Relaxed crystal structures

K2Ge2O3 (I213), relaxed in r2SCAN:
{"group": "I2_13", "cell": {"a": 8.011}, "sites": [["K", "8a", -0.004, -0.004, -0.004], ["Ge", "8a", 0.232, 0.232, 0.232], ["O", "12b", 0.2533, 0, 0.25]]}

Na2Ge2O3 (I213), relaxed in r2SCAN:
{"group": "I2_13", "cell": {"a": 7.407}, "sites": [["Na", "8a", 0.0071, 0.0071, 0.0071], ["Ge", "8a", 0.2509, 0.2509, 0.2509], ["O", "12b", 0.2862, 0, 0.25]]}

Rb2Ge2O3 (I213), relaxed in r2SCAN:
{"group": "I2_13", "cell": {"a": 8.285}, "sites": [["Rb", "8a", -0.0108, -0.0108, -0.0108], ["Ge", "8a", 0.224, 0.224, 0.224], ["O", "12b", 0.2386, 0, 0.25]]}

KNaGe2O3 (R32), relaxed in r2SCAN:
{"group": "R32", "cell": {"a": 5.445, "c": 13.931}, "sites": [["Na", "3a", 0, 0, 0], ["K", "3b", 0, 0, 0.5], ["Ge", "6c", 0, 0, 0.2665], ["O", "9d", 0.4217, 0, 0]]}

SnGe2O4 (Pbam), relaxed in r2SCAN:
{"group": "Pbam", "cell": {"a": 8.026, "b": 8.453, "c": 5.704}, "sites": [["Ge", "4f", 0, 0.5, 0.2539], ["Sn", "4g", 0.1319, 0.1678, 0], ["Ge", "4h", 0.8367, 0.1505, 0.5], ["O", "8i", 0.6745, 0.154, 0.2569], ["O", "4g", 0.0935, 0.6181, 0], ["O", "4h", 0.3818, 0.105, 0.5]]}

BaGe2O3 (R32), relaxed in r2SCAN:
{"group": "R32", "cell": {"a": 5.509, "c": 14.066}, "sites": [["Ba", "3b", 0, 0, 0.5], ["Ge", "6c", 0, 0, 0.2668], ["O", "9d", 0.4716, 0, 0]]}

Na4NiGe4O6 (F-43m), relaxed in r2SCAN:
{"group": "F-43m", "cell": {"a": 9.795}, "sites": [["Ni", "4a", 0, 0, 0], ["Ge", "16e", 0.1288, 0.1288, 0.1288], ["Na", "16e", 0.6333, 0.6333, 0.6333], ["O", "24g", 0.0425, 0.25, 0.25]]}

Na2Ge2O3 (I213), relaxed in PBE0:
{"group": "I2_13", "cell": {"a": 7.448}, "sites": [["Na", "8a", 0.0038, 0.0038, 0.0038], ["Ge", "8a", 0.2489, 0.2489, 0.2489], ["O", "12b", 0.2854, 0, 0.25]]}

K3NaGe4O6 (R3), relaxed in r2SCAN:
{"group": "R3", "cell": {"a": 11.171, "c": 6.841}, "sites": [["Na", "3a", 0, 0, 0.005], ["K", "9b", 0.1728, 0.3387, 0.3054], ["Ge", "3a", 0, 0, 0.4411], ["Ge", "9b", 0.8539, 0.1743, 0.1414], ["O", "9b", 0.9115, 0.0789, 0.3048], ["O", "9b", 0.7597, 0.7636, 0.9656]]}

Na8SnGe7O12 (R3), relaxed in r2SCAN:
{"group": "R3", "cell": {"a": 10.569, "c": 12.829}, "sites": [["Na", "3a", 0, 0, 0.007], ["Na", "3a", 0, 0, 0.5127], ["Na", "9b", 0.8409, 0.6697, 0.1592], ["Na", "9b", 0.8466, 0.6793, 0.6597], ["Sn", "3a", 0, 0, 0.2606], ["Ge", "3a", 0, 0, 0.748], ["Ge", "9b", 0.1678, 0.8303, 0.0772], ["Ge", "9b", 0.1666, 0.8329, 0.579], ["O", "9b", 0.1152, 0.9271, 0.1724], ["O", "9b", 0.1033, 0.926, 0.6747], ["O", "9b", 0.2272, 0.2384, 0.9834], ["O", "9b", 0.2236, 0.2382, 0.4826]]}
